Relaxed surfaces of BiZr5 (R32)

Miller indices refer to the conventional cell with roughly a = 5.6 Å, c = 15.6 Å. A slab's termination, or an adsorbate's site, needn't be the most stable one. Unless it was free, the lattice is the bulk crystal's, which may come from another functional.

A (0001) slab (3 Bi and 15 Zr atoms), relaxed in r2SCAN with the first 6 atoms held:
18
Lattice="5.6747 0 0 -2.8373 4.9144 0 0 0 27.8692" pbc="T T F"
Zr 3.951 0.291 12.549
Zr 1.114 1.347 12.549
Zr 3.447 3.276 12.549
Zr 0 3.276 14.828
Bi 0 0 15.074
Zr 2.837 1.638 15.32
Zr 1.057 1.922 7.525
Zr -1.701 3.038 7.525
Zr 0.644 4.869 7.525
Zr 0 0 9.7
Bi 2.837 1.638 10.019
Zr 0 3.276 10.26
Zr 0.585 1.652 17.602
Zr -1.699 3.582 17.602
Zr 1.114 4.595 17.602
Zr 2.837 1.638 19.609
Zr 0 0 20.1
Bi 0 3.276 20.376

A (11-23) slab (5 Bi and 25 Zr atoms), relaxed in r2SCAN with the first 6 atoms held:
30
Lattice="6.019 0 0 2.675 9.4578 0 0 0 25.72" pbc="T T F"
Zr 7.404 8.12 12.447
Zr 5.303 1.602 12.886
Zr 6.354 5.315 12.886
Zr 2.246 2.77 13.032
Bi 3.344 5.864 13.152
Zr 4.442 8.958 13.273
Zr 1.995 0.933 7.926
Zr 2.879 4.406 7.943
Bi 5.853 5.065 8.023
Zr 3.692 7.488 8.036
Zr 4.864 1.933 8.355
Zr 6.716 8.208 8.432
Zr 1.33 2.987 10.002
Zr 1.927 6.014 10.242
Zr 0.319 0.065 10.328
Zr 4.952 7.093 10.686
Bi 3.289 0.755 10.75
Zr 4.372 3.887 10.783
Zr 4.713 3.769 14.934
Zr 3.641 0.93 15.381
Zr 5.292 6.729 15.463
Bi 0.668 1.536 15.639
Zr 1.735 4.616 15.639
Zr 2.296 7.859 15.552
Zr 4.621 8.914 17.452
Zr 5.709 3.585 17.795
Zr 3.338 5.924 17.827
Zr 2.811 2.541 17.862
Zr 4.991 0.223 18.021
Bi 6.417 6.645 18.463
